Relaxed point defects in Ru3SeS5 (P212121)

Each is one defect in a periodic cell, named by the atoms that it adds and removes. Nearby atoms may have rearranged, and its site needn't be the most stable one. Unless it was free, the lattice is the bulk crystal's, which may come from another functional.

One interstitial S atom (Ru48S81Se16, charge +4), loosely relaxed in r2SCAN:
145
Lattice="0 11.3826 0 -11.3819 5.6913 0 0 0 17.0771" pbc="T T T"
Ru -5.665 5.67 0.048
Ru -5.57 11.374 0.046
Ru -11.357 5.684 0.056
Ru -11.376 11.356 0.069
S -7.866 5.045 0.645
S -2.241 5.03 0.64
S -6.295 7.814 0.635
S -0.638 7.92 0.65
S -2.17 10.723 0.633
S -9.181 10.765 0.594
S -6.313 13.611 0.632
S -0.669 2.179 0.656
S -7.138 10.312 1.059
Se -3.495 2.183 2.184
S -5.065 5.026 2.24
Se -9.218 7.845 2.206
Se -3.499 7.873 2.172
Se -9.203 13.587 2.177
S -10.745 16.404 2.239
S -4.926 10.734 2.289
S -10.929 10.705 2.399
Ru -8.528 5.623 2.844
Ru -8.581 11.318 2.844
Ru -0.068 2.829 2.889
Ru -2.853 5.643 2.858
Ru -5.726 8.531 2.864
Ru -0.049 8.53 2.869
Ru -2.807 11.33 2.866
Ru -5.737 14.218 2.864
S -0.623 0.602 3.505
S -6.337 6.3 3.497
S -2.193 9.176 3.546
S -6.304 12.024 3.521
S -7.879 14.857 3.54
S -2.219 3.475 3.557
S -0.721 6.356 3.557
S -7.903 9.137 3.599
S -9.202 6.312 5.023
S -3.524 6.326 5.022
S -9.203 12.028 5.028
S -3.495 12.017 5.027
S -5.065 3.463 5.064
S -10.774 9.137 5.088
S -5.063 9.156 5.064
S -10.757 14.848 5.064
Ru -2.872 2.789 5.695
Ru -11.356 5.684 5.68
Ru -5.671 5.692 5.679
Ru -8.567 8.473 5.7
Ru -2.874 8.483 5.687
Ru -11.367 11.39 5.684
Ru -5.672 11.388 5.673
Ru -8.561 14.171 5.679
S -0.664 2.173 6.317
S -6.351 7.869 6.309
S -0.661 7.881 6.313
S -6.347 13.572 6.308
Se -7.9 5.018 6.369
Se -2.215 5.021 6.378
Se -7.892 10.703 6.371
Se -2.205 10.71 6.375
S -3.516 2.188 7.909
S -5.076 5.059 7.906
S -9.21 7.876 7.916
S -3.518 7.881 7.906
S -10.767 10.748 7.911
S -5.071 10.75 7.905
S -9.207 13.575 7.902
S -10.763 16.442 7.907
Ru -0.037 2.832 8.483
Ru -5.727 8.526 8.478
Ru -0.035 8.525 8.48
Ru -5.725 14.215 8.478
Ru -8.571 5.698 8.596
Ru -2.884 5.698 8.6
Ru -8.576 11.391 8.589
Ru -2.882 11.387 8.599
S -0.669 0.648 9.17
S -2.224 3.473 9.174
S -6.359 6.344 9.168
S -0.67 6.345 9.166
S -7.913 9.164 9.171
S -2.222 9.164 9.173
S -6.36 12.035 9.162
S -7.909 14.858 9.164
Se -5.048 3.516 10.705
Se -10.738 9.207 10.703
Se -5.045 9.204 10.706
Se -10.737 14.897 10.703
S -9.186 6.354 10.769
S -3.496 6.354 10.774
S -3.493 12.046 10.771
S -9.187 12.051 10.766
Ru -0.019 0.053 11.38
Ru -2.823 2.849 11.392
Ru -5.712 5.746 11.382
Ru -0.021 5.748 11.387
Ru -8.512 8.541 11.396
Ru -2.82 8.538 11.395
Ru -5.711 11.436 11.377
Ru -8.509 14.234 11.385
S -0.67 2.205 12.033
S -7.909 5.079 12.005
S -2.223 5.072 12.008
S -7.894 10.761 11.986
S -2.217 10.762 12.004
S -6.355 7.902 12.053
S -0.666 7.907 12.055
S -6.352 13.596 12.05
S -5.041 5.057 13.527
S -10.734 10.735 13.512
S -5.034 10.749 13.523
S -9.181 13.641 13.539
S -10.728 16.44 13.526
S -3.489 2.223 13.571
S -9.183 7.917 13.569
S -3.486 7.919 13.573
Ru -5.679 2.903 14.219
Ru -0.001 2.886 14.196
Ru -8.572 5.705 14.211
Ru -2.885 5.69 14.213
Ru -5.673 8.6 14.221
Ru -8.586 11.397 14.18
Ru -2.874 11.382 14.2
Ru -11.37 14.287 14.221
S -2.219 3.501 14.813
S -7.903 9.211 14.815
S -2.2 9.196 14.822
S -7.884 14.914 14.81
Se -0.649 0.652 14.874
Se -6.332 6.361 14.882
Se -0.67 6.368 14.878
Se -6.315 12.047 14.88
S -9.198 12.238 16.179
S -5.029 3.49 16.42
S -9.175 6.314 16.413
S -3.476 6.32 16.416
S -10.84 9.097 16.358
S -4.974 9.17 16.386
S -3.403 12.029 16.407
S -10.732 14.908 16.422
Ru -2.815 2.857 17.02
Ru -2.819 8.539 17.007
Ru -8.583 8.579 17.02
Ru -8.525 14.263 16.992

One interstitial S atom (Ru48S81Se16, charge +3, atomic moments summing to 0.9 μB), loosely relaxed in r2SCAN:
145
Lattice="0 11.3826 0 -11.3819 5.6913 0 0 0 17.0771" pbc="T T T"
Ru -5.547 11.389 0.035
Ru -11.355 5.682 0.052
Ru -5.668 5.677 0.05
Ru -0.056 5.693 0.059
S -7.865 5.044 0.648
S -2.245 5.034 0.642
S -0.649 7.917 0.649
S -9.141 10.74 0.595
S -2.166 10.722 0.634
S -6.309 13.612 0.627
S -0.667 2.187 0.652
S -6.293 7.827 0.651
S -7.177 10.375 1.012
Se -3.496 2.177 2.181
S -5.064 5.023 2.24
Se -9.216 7.848 2.201
Se -3.494 7.866 2.175
Se -9.199 13.582 2.176
S -10.742 16.404 2.236
S -4.928 10.714 2.283
S -10.935 10.73 2.381
Ru -8.527 5.625 2.846
Ru -0.066 2.837 2.885
Ru -2.863 5.638 2.861
Ru -5.709 8.51 2.878
Ru -0.045 8.532 2.869
Ru -8.57 11.321 2.857
Ru -2.806 11.328 2.866
Ru -5.735 14.215 2.863
S -0.621 0.606 3.501
S -6.334 6.299 3.5
S -2.189 9.172 3.547
S -6.304 12.015 3.516
S -7.877 14.859 3.54
S -2.218 3.472 3.554
S -0.715 6.347 3.559
S -7.888 9.136 3.586
S -9.2 6.311 5.022
S -3.523 6.323 5.024
S -9.206 12.027 5.028
S -3.495 12.013 5.025
S -5.065 3.459 5.062
S -10.769 9.14 5.082
S -5.058 9.149 5.066
S -10.753 14.848 5.061
Ru -2.872 2.785 5.695
Ru -11.355 5.684 5.68
Ru -5.67 5.687 5.681
Ru -8.564 8.471 5.695
Ru -2.869 8.48 5.69
Ru -11.368 11.386 5.692
Ru -5.669 11.381 5.675
Ru -8.558 14.169 5.681
S -0.662 2.174 6.314
S -6.348 7.866 6.311
S -0.657 7.878 6.314
S -6.344 13.566 6.308
Se -7.899 5.016 6.37
Se -2.215 5.018 6.378
Se -7.892 10.701 6.369
Se -2.204 10.708 6.375
S -3.516 2.187 7.908
S -5.075 5.059 7.906
S -9.209 7.877 7.912
S -3.517 7.879 7.906
S -10.764 10.747 7.91
S -5.071 10.749 7.905
S -9.208 13.573 7.903
S -10.763 16.441 7.905
Ru -0.035 2.832 8.482
Ru -5.726 8.525 8.48
Ru -0.036 8.525 8.481
Ru -5.725 14.216 8.48
Ru -8.572 5.697 8.596
Ru -2.883 5.698 8.599
Ru -8.573 11.39 8.59
Ru -2.882 11.388 8.597
S -0.669 0.65 9.169
S -2.223 3.473 9.175
S -6.36 6.344 9.171
S -0.67 6.345 9.17
S -7.912 9.164 9.172
S -2.222 9.165 9.174
S -6.358 12.036 9.166
S -7.909 14.858 9.167
Se -5.049 3.517 10.706
Se -10.737 9.206 10.703
Se -5.046 9.206 10.707
Se -10.738 14.898 10.704
S -9.185 6.355 10.77
S -3.496 6.355 10.772
S -9.187 12.049 10.767
S -3.493 12.046 10.77
Ru -0.019 0.055 11.378
Ru -2.822 2.849 11.39
Ru -5.711 5.748 11.384
Ru -0.022 5.746 11.385
Ru -8.511 8.541 11.396
Ru -2.821 8.539 11.394
Ru -5.709 11.438 11.38
Ru -8.511 14.235 11.387
S -0.671 2.207 12.035
S -7.907 5.079 12.008
S -2.224 5.073 12.009
S -7.896 10.761 11.992
S -2.216 10.762 12.005
S -6.355 7.903 12.057
S -0.666 7.904 12.053
S -6.355 13.597 12.053
S -5.046 5.055 13.53
S -10.738 10.74 13.521
S -5.034 10.749 13.527
S -9.181 13.635 13.545
S -10.727 16.44 13.525
S -3.491 2.224 13.571
S -9.185 7.917 13.568
S -3.487 7.919 13.574
Ru -5.682 2.901 14.219
Ru -0.005 2.885 14.197
Ru -8.574 5.704 14.21
Ru -2.894 5.689 14.206
Ru -5.673 8.597 14.225
Ru -8.58 11.393 14.18
Ru -2.873 11.383 14.199
Ru -11.371 14.288 14.215
S -2.221 3.502 14.814
S -7.901 9.209 14.815
S -2.199 9.199 14.823
S -7.882 14.913 14.815
Se -0.649 0.653 14.874
Se -6.337 6.362 14.887
Se -0.681 6.369 14.873
Se -6.321 12.047 14.885
S -9.241 12.232 16.194
S -5.029 3.497 16.422
S -9.176 6.314 16.414
S -3.484 6.322 16.418
S -10.846 9.105 16.365
S -4.975 9.177 16.395
S -3.402 12.034 16.404
S -10.73 14.905 16.42
Ru -2.822 2.858 17.017
Ru -2.817 8.542 17.008
Ru -8.568 8.559 17.014
Ru -8.516 14.265 16.999

Ru in place of one Se atom (Ru49S80Se15, charge +2), loosely relaxed in r2SCAN:
144
Lattice="0 11.3826 0 -11.3819 5.6913 0 0 0 17.0771" pbc="T T T"
Ru -8.555 8.509 0.044
Ru -11.357 17.057 0.048
Ru -5.667 5.674 0.055
Ru -11.351 11.368 0.05
Ru -5.66 11.367 0.053
S -0.612 2.193 0.621
S -7.87 5.031 0.613
S -2.187 5.035 0.629
S -6.307 7.876 0.644
S -0.634 7.905 0.629
S -2.197 10.721 0.625
S -7.867 10.75 0.629
S -6.311 13.596 0.633
Se -3.48 2.173 2.17
S -5.051 5.015 2.231
Se -3.483 7.859 2.171
S -10.726 10.737 2.211
S -5.042 10.712 2.23
Se -9.181 13.575 2.172
S -10.753 16.419 2.213
Ru -9.091 7.947 2.257
Ru -2.833 5.631 2.849
Ru -8.55 5.738 2.803
Ru -11.297 8.491 2.82
Ru -5.712 8.511 2.844
Ru -8.532 11.336 2.835
Ru -2.827 11.325 2.845
Ru -0.026 8.528 2.856
Ru -5.713 14.222 2.859
S -0.637 0.598 3.488
S -2.203 3.481 3.545
S -6.302 6.302 3.493
S -0.638 6.299 3.489
S -2.186 9.166 3.533
S -6.315 11.996 3.489
S -7.862 14.844 3.542
S -7.853 9.201 3.575
S -9.212 6.331 5.022
S -3.5 6.32 5.014
S -9.191 12.013 5.01
S -3.499 12.012 5.01
S -5.054 3.457 5.058
S -10.748 9.16 5.074
S -5.051 9.153 5.055
S -10.745 14.838 5.053
Ru -2.86 2.788 5.691
Ru -11.355 5.689 5.665
Ru -5.663 5.685 5.676
Ru -8.56 8.467 5.713
Ru -2.86 8.478 5.686
Ru -11.35 11.38 5.669
Ru -5.658 11.375 5.672
Ru -8.549 14.17 5.688
S -0.655 2.177 6.298
S -6.339 7.869 6.31
S -0.649 7.871 6.302
S -6.336 13.562 6.304
Se -7.889 5.014 6.358
Se -2.201 5.022 6.368
Se -7.886 10.713 6.371
Se -2.204 10.709 6.365
S -3.511 2.187 7.904
S -5.066 5.059 7.902
S -9.202 7.88 7.912
S -3.508 7.88 7.902
S -5.066 10.749 7.902
S -10.758 10.754 7.904
S -9.202 13.572 7.902
S -10.76 16.44 7.899
Ru -0.024 2.834 8.475
Ru -5.718 8.523 8.48
Ru -0.027 8.525 8.477
Ru -5.719 14.218 8.479
Ru -8.567 5.701 8.587
Ru -2.875 5.699 8.596
Ru -8.565 11.393 8.595
Ru -2.875 11.39 8.594
S -0.663 0.653 9.17
S -2.215 3.475 9.178
S -6.353 6.344 9.172
S -0.663 6.345 9.172
S -7.901 9.17 9.181
S -2.215 9.166 9.177
S -6.351 12.038 9.173
S -7.906 14.858 9.176
Se -5.041 3.516 10.711
Se -10.731 9.209 10.711
Se -5.041 9.209 10.71
Se -10.733 14.899 10.71
S -9.178 6.356 10.776
S -3.488 6.354 10.775
S -9.179 12.049 10.774
S -3.486 12.046 10.775
Ru -0.012 0.058 11.384
Ru -2.813 2.85 11.398
Ru -5.705 5.748 11.387
Ru -0.014 5.749 11.384
Ru -8.502 8.543 11.4
Ru -2.815 8.541 11.397
Ru -5.705 11.44 11.385
Ru -8.504 14.234 11.399
S -7.903 5.077 12.02
S -2.212 5.076 12.018
S -7.902 10.771 12.015
S -2.212 10.766 12.017
S -0.658 2.214 12.061
S -6.348 7.904 12.062
S -0.66 7.905 12.061
S -6.348 13.596 12.063
S -5.035 5.056 13.539
S -5.036 10.749 13.538
S -10.726 10.752 13.539
S -10.727 16.439 13.538
S -3.481 2.226 13.585
S -9.172 7.919 13.592
S -3.483 7.917 13.583
S -9.174 13.612 13.584
Ru -5.672 2.901 14.223
Ru -8.572 5.7 14.219
Ru -2.881 5.692 14.212
Ru -11.36 8.593 14.226
Ru -5.676 8.594 14.224
Ru -8.568 11.389 14.213
Ru -2.881 11.384 14.21
Ru -11.366 14.282 14.222
S -2.201 3.508 14.832
S -7.88 9.213 14.813
S -2.202 9.196 14.831
S -7.888 14.89 14.83
Se -0.651 0.665 14.884
Se -6.335 6.359 14.891
Se -0.648 6.359 14.889
Se -6.333 12.052 14.892
S -5.022 3.494 16.432
S -9.185 6.306 16.446
S -3.472 6.316 16.428
S -10.733 9.195 16.428
S -5.035 9.192 16.426
S -9.164 12.008 16.425
S -3.47 12.009 16.431
S -10.722 14.87 16.426
Ru -2.811 2.853 17.021
Ru -2.83 8.541 17.013
Ru -8.507 14.235 17.02

Ru in place of one Se atom (Ru49S80Se15, charge +4), loosely relaxed in r2SCAN:
144
Lattice="0 11.3826 0 -11.3819 5.6913 0 0 0 17.0771" pbc="T T T"
Ru -8.49 8.586 0.033
Ru -11.348 11.392 0.047
Ru -5.651 5.674 0.053
Ru -11.278 5.762 0.123
Ru -5.651 11.378 0.055
S -0.634 2.261 0.627
S -7.817 5.015 0.612
S -2.183 5.057 0.626
S -6.291 7.887 0.643
S -0.63 7.932 0.641
S -7.837 10.778 0.611
S -6.304 13.598 0.632
S -2.181 10.741 0.65
Ru -9.593 7.442 1.762
Se -3.489 2.158 2.172
S -5.032 5.001 2.227
Se -3.506 7.864 2.188
S -10.734 10.746 2.216
S -5.057 10.694 2.237
Se -9.181 13.545 2.167
S -10.756 16.391 2.282
Ru -2.816 5.621 2.849
Ru -5.774 8.47 2.829
Ru -8.553 11.269 2.789
Ru -5.721 14.213 2.849
Ru -8.49 5.728 2.865
Ru -11.315 8.544 2.897
Ru -0.031 8.523 2.868
Ru -2.827 11.318 2.86
S -8.099 8.944 3.31
S -0.663 0.59 3.544
S -2.215 3.468 3.549
S -6.279 6.28 3.522
S -0.643 6.307 3.498
S -2.195 9.154 3.548
S -6.338 11.945 3.474
S -7.868 14.82 3.526
S -9.216 6.311 5.044
S -3.496 6.309 5.022
S -5.099 9.127 5.041
S -9.202 11.998 4.988
S -3.521 11.997 5.022
S -5.064 3.443 5.058
S -10.772 9.181 5.106
S -10.759 14.831 5.07
Ru -8.611 8.445 5.638
Ru -2.86 2.773 5.689
Ru -5.666 5.673 5.676
Ru -2.873 8.467 5.693
Ru -11.361 11.379 5.677
Ru -5.68 11.356 5.662
Ru -8.557 14.169 5.675
Ru -11.369 17.062 5.684
S -0.669 2.167 6.328
S -6.362 7.863 6.297
S -0.663 7.871 6.311
Se -7.912 10.683 6.326
S -6.342 13.547 6.298
Se -7.888 5.003 6.376
Se -2.208 5.013 6.38
Se -2.22 10.698 6.379
S -3.52 2.187 7.911
S -5.072 5.055 7.912
S -9.204 7.885 7.894
S -3.52 7.877 7.907
S -5.081 10.746 7.899
S -10.767 10.753 7.912
S -9.207 13.562 7.899
S -10.765 16.438 7.917
Ru -0.036 2.831 8.486
Ru -5.733 8.522 8.477
Ru -0.035 8.523 8.482
Ru -5.725 14.213 8.478
Ru -8.569 5.694 8.593
Ru -2.882 5.696 8.602
Ru -8.572 11.385 8.579
Ru -2.882 11.387 8.601
S -0.67 0.651 9.181
S -2.218 3.476 9.182
S -6.358 6.343 9.174
S -0.669 6.346 9.175
S -7.912 9.164 9.166
S -2.222 9.165 9.182
S -6.355 12.03 9.166
S -7.907 14.856 9.172
Se -5.042 3.515 10.71
Se -10.733 9.213 10.715
Se -5.045 9.208 10.708
Se -10.734 14.903 10.715
S -9.18 6.359 10.777
S -3.489 6.358 10.779
S -9.177 12.049 10.768
S -3.486 12.049 10.783
Ru -0.013 0.064 11.396
Ru -2.813 2.854 11.403
Ru -5.704 5.749 11.391
Ru -0.012 5.756 11.389
Ru -8.505 8.545 11.399
Ru -2.817 8.546 11.405
Ru -5.704 11.44 11.386
Ru -8.505 14.235 11.396
S -7.902 5.077 12.013
S -2.212 5.082 12.019
S -7.9 10.77 12.006
S -2.211 10.771 12.025
S -0.659 2.221 12.067
S -6.347 7.906 12.063
S -0.659 7.913 12.067
S -6.346 13.598 12.06
S -5.026 5.062 13.535
S -10.726 10.77 13.534
S -5.025 10.759 13.542
S -10.718 16.453 13.548
S -3.472 2.236 13.589
S -9.173 7.928 13.583
S -3.478 7.929 13.584
S -9.165 13.625 13.583
Ru -5.663 2.909 14.225
Ru -8.561 5.707 14.212
Ru -2.877 5.708 14.216
Ru -11.353 8.614 14.237
Ru -5.671 8.601 14.24
Ru -8.568 11.393 14.218
Ru -2.867 11.394 14.231
Ru -11.357 14.305 14.231
S -2.2 3.523 14.834
S -7.887 9.223 14.798
S -2.191 9.214 14.845
S -7.876 14.897 14.825
Se -0.629 0.688 14.905
Se -6.316 6.361 14.889
Se -0.646 6.382 14.888
Se -6.322 12.061 14.89
S -5.015 3.499 16.423
S -9.118 6.319 16.418
S -3.459 6.333 16.431
S -5.014 9.203 16.434
S -10.73 9.256 16.412
S -9.164 12.036 16.415
S -3.453 12.021 16.437
S -10.702 14.895 16.444
Ru -2.816 2.864 17.022
Ru -2.811 8.556 17.026
Ru -8.496 14.25 17.018

Ru in place of one Se atom (Ru49S80Se15, charge -2), loosely relaxed in r2SCAN:
144
Lattice="0 11.3826 0 -11.3819 5.6913 0 0 0 17.0771" pbc="T T T"
Ru -5.654 11.371 0.049
Ru -11.335 5.693 0.064
Ru -5.659 5.68 0.052
Ru -11.35 11.375 0.054
S -7.863 5.038 0.642
S -2.174 5.033 0.646
S -0.626 7.904 0.646
S -7.856 10.725 0.636
S -2.169 10.728 0.642
S -6.322 13.587 0.643
S -0.608 2.216 0.655
S -6.34 7.889 0.651
Se -3.503 2.166 2.171
S -5.05 5.014 2.235
Ru -9.17 7.878 2.179
Se -3.49 7.858 2.171
S -10.724 10.694 2.223
S -5.04 10.703 2.228
Se -9.186 13.543 2.17
S -10.72 16.421 2.237
Ru -5.709 8.519 2.85
Ru -8.533 11.32 2.84
Ru -2.827 11.321 2.848
Ru -0.021 2.854 2.881
Ru -8.505 5.64 2.859
Ru -2.838 5.628 2.853
Ru -0.026 8.535 2.86
Ru -5.729 14.206 2.86
S -0.633 0.623 3.49
S -2.209 3.481 3.542
S -6.326 6.309 3.491
S -0.637 6.308 3.483
S -7.921 9.117 3.492
S -2.176 9.172 3.53
S -6.339 11.987 3.48
S -7.873 14.836 3.538
S -5.06 3.455 5.046
S -9.205 6.326 4.986
S -3.511 6.32 5.005
S -5.056 9.147 5.036
S -9.198 12 4.997
S -3.512 12.007 5.002
S -10.737 14.843 5.044
S -10.743 9.157 5.053
Ru -2.877 2.777 5.687
Ru -11.353 5.678 5.675
Ru -5.665 5.679 5.674
Ru -8.561 8.457 5.707
Ru -2.864 8.472 5.683
Ru -11.355 11.372 5.675
Ru -5.668 11.364 5.666
Ru -8.553 14.148 5.688
S -0.661 2.172 6.305
S -6.351 7.86 6.303
S -0.654 7.863 6.302
S -6.348 13.546 6.304
Se -7.898 5.005 6.358
Se -2.203 5.008 6.362
Se -7.893 10.689 6.359
Se -2.199 10.701 6.362
S -3.523 2.183 7.892
S -5.063 5.049 7.89
S -9.214 7.873 7.892
S -3.523 7.876 7.888
S -10.752 10.743 7.889
S -5.061 10.741 7.885
S -9.212 13.566 7.89
S -10.75 16.435 7.891
Ru -0.036 2.834 8.484
Ru -5.723 8.525 8.477
Ru -0.03 8.525 8.481
Ru -5.723 14.212 8.481
Ru -8.568 5.703 8.593
Ru -2.877 5.704 8.589
Ru -8.568 11.396 8.587
Ru -2.876 11.395 8.59
S -0.669 0.661 9.182
S -2.214 3.487 9.186
S -6.361 6.351 9.179
S -0.669 6.351 9.18
S -7.904 9.176 9.183
S -2.21 9.178 9.182
S -6.361 12.039 9.177
S -7.902 14.867 9.183
Se -5.037 3.523 10.707
Se -10.728 9.215 10.704
Se -5.035 9.214 10.702
Se -10.727 14.907 10.707
S -9.185 6.363 10.765
S -3.494 6.362 10.766
S -9.184 12.055 10.763
S -3.493 12.053 10.766
Ru -0.013 0.062 11.391
Ru -2.812 2.851 11.401
Ru -5.704 5.754 11.388
Ru -0.014 5.753 11.39
Ru -8.507 8.544 11.39
Ru -2.81 8.541 11.398
Ru -5.704 11.445 11.386
Ru -8.504 14.235 11.399
S -7.896 5.074 12.029
S -2.205 5.072 12.028
S -7.897 10.765 12.021
S -2.204 10.763 12.027
S -0.659 2.216 12.073
S -6.353 7.907 12.064
S -0.659 7.906 12.072
S -6.351 13.597 12.07
S -5.028 5.062 13.544
S -10.718 10.751 13.542
S -5.024 10.752 13.539
S -10.717 16.446 13.545
S -3.483 2.226 13.587
S -9.174 7.919 13.574
S -3.481 7.917 13.585
S -9.173 13.612 13.586
Ru -5.671 2.908 14.224
Ru -8.562 5.7 14.212
Ru -2.869 5.699 14.214
Ru -11.364 8.599 14.225
Ru -5.668 8.601 14.209
Ru -8.563 11.392 14.2
Ru -2.868 11.389 14.214
Ru -11.36 14.293 14.226
S -7.871 9.219 14.82
S -2.184 9.21 14.847
S -7.878 14.906 14.848
Se -0.639 0.679 14.911
S -2.185 3.519 14.851
Se -6.338 6.376 14.904
Se -0.643 6.371 14.906
Se -6.336 12.06 14.902
S -5.012 3.506 16.434
S -9.154 6.34 16.449
S -3.469 6.333 16.434
S -10.699 9.202 16.439
S -5.016 9.195 16.426
S -9.157 12.022 16.426
S -3.467 12.022 16.433
S -10.703 14.895 16.437
Ru -2.808 2.859 17.022
Ru -8.48 8.565 17.027
Ru -2.804 8.55 17.022
Ru -8.499 14.246 17.021

Ru in place of one Se atom (Ru49S80Se15, charge +3, atomic moments summing to 1 μB), loosely relaxed in r2SCAN:
144
Lattice="0 11.3826 0 -11.3819 5.6913 0 0 0 17.0771" pbc="T T T"
Ru -11.352 11.367 0.047
Ru -11.355 17.058 0.047
Ru -5.666 5.674 0.055
Ru -8.544 8.517 0.061
Ru -5.659 11.367 0.052
S -0.607 2.195 0.622
S -7.869 5.034 0.614
S -2.188 5.036 0.626
S -6.301 7.872 0.635
S -0.634 7.908 0.626
S -2.196 10.722 0.623
S -7.858 10.759 0.621
S -6.308 13.6 0.632
Se -3.478 2.175 2.167
S -5.049 5.014 2.229
Se -3.485 7.86 2.169
S -10.736 10.742 2.204
S -5.041 10.714 2.227
Se -9.185 13.575 2.17
S -10.751 16.425 2.213
Ru -9.081 7.956 2.273
Ru -2.833 5.631 2.848
Ru -8.544 5.743 2.811
Ru -11.292 8.501 2.824
Ru -5.737 8.51 2.849
Ru -8.529 11.309 2.833
Ru -2.827 11.325 2.843
Ru -0.029 8.529 2.855
Ru -5.712 14.222 2.86
S -0.635 0.6 3.487
S -2.203 3.481 3.544
S -6.298 6.293 3.499
S -0.641 6.305 3.488
S -2.189 9.168 3.533
S -6.311 11.998 3.485
S -7.862 14.838 3.542
S -7.832 9.219 3.59
S -9.217 6.315 5.025
S -3.497 6.317 5.015
S -9.197 12.012 5.009
S -3.5 12.01 5.009
S -5.054 3.454 5.059
S -5.047 9.149 5.058
S -10.758 9.165 5.076
S -10.75 14.837 5.052
Ru -2.858 2.786 5.689
Ru -11.357 5.687 5.665
Ru -5.663 5.683 5.677
Ru -8.568 8.468 5.68
Ru -2.863 8.477 5.685
Ru -11.355 11.381 5.667
Ru -5.66 11.372 5.669
Ru -8.55 14.168 5.686
S -0.658 2.173 6.3
S -6.34 7.864 6.309
S -0.65 7.872 6.3
S -6.337 13.56 6.305
Se -7.885 5.01 6.361
Se -2.203 5.02 6.372
Se -7.89 10.713 6.374
Se -2.206 10.708 6.367
S -3.511 2.187 7.905
S -5.066 5.058 7.906
S -9.203 7.879 7.915
S -3.507 7.877 7.903
S -5.067 10.749 7.902
S -10.761 10.758 7.904
S -9.206 13.573 7.905
S -10.763 16.439 7.9
Ru -0.024 2.835 8.471
Ru -5.721 8.522 8.479
Ru -0.032 8.525 8.476
Ru -5.719 14.216 8.48
Ru -8.567 5.699 8.584
Ru -2.875 5.696 8.599
Ru -8.565 11.391 8.595
Ru -2.876 11.389 8.594
S -0.664 0.653 9.17
S -2.215 3.473 9.182
S -6.353 6.342 9.173
S -0.664 6.346 9.173
S -7.899 9.17 9.18
S -2.217 9.165 9.178
S -6.35 12.036 9.173
S -7.906 14.856 9.178
Se -5.041 3.514 10.713
Se -10.733 9.208 10.711
Se -5.042 9.208 10.711
Se -10.734 14.898 10.709
S -9.178 6.355 10.777
S -3.489 6.354 10.776
S -9.181 12.048 10.776
S -3.486 12.045 10.776
Ru -0.013 0.058 11.383
Ru -2.812 2.85 11.399
Ru -5.706 5.747 11.387
Ru -0.014 5.749 11.384
Ru -8.502 8.543 11.399
Ru -2.816 8.541 11.396
Ru -5.706 11.439 11.386
Ru -8.505 14.235 11.4
S -7.904 5.077 12.021
S -2.213 5.075 12.019
S -7.902 10.771 12.014
S -2.213 10.766 12.017
S -0.658 2.213 12.062
S -6.348 7.903 12.062
S -0.661 7.905 12.06
S -6.349 13.596 12.063
S -5.034 5.056 13.538
S -5.035 10.75 13.539
S -10.727 10.753 13.538
S -10.726 16.442 13.538
S -3.48 2.225 13.586
S -9.172 7.92 13.592
S -3.482 7.916 13.582
S -9.173 13.614 13.585
Ru -5.671 2.903 14.222
Ru -8.57 5.702 14.221
Ru -2.881 5.692 14.212
Ru -11.357 8.594 14.225
Ru -5.676 8.595 14.226
Ru -8.569 11.387 14.217
Ru -2.88 11.383 14.211
Ru -11.365 14.285 14.22
S -2.199 3.508 14.83
S -7.88 9.214 14.812
S -2.201 9.196 14.829
S -7.887 14.89 14.831
Se -0.65 0.666 14.882
Se -6.333 6.358 14.891
Se -0.648 6.361 14.886
Se -6.332 12.054 14.89
S -5.02 3.492 16.431
S -3.472 6.316 16.425
S -10.728 9.195 16.43
S -5.03 9.195 16.424
S -9.168 12.014 16.423
S -3.466 12.01 16.431
S -10.722 14.871 16.424
S -9.182 6.31 16.451
Ru -2.808 2.854 17.02
Ru -2.831 8.541 17.013
Ru -8.507 14.235 17.021
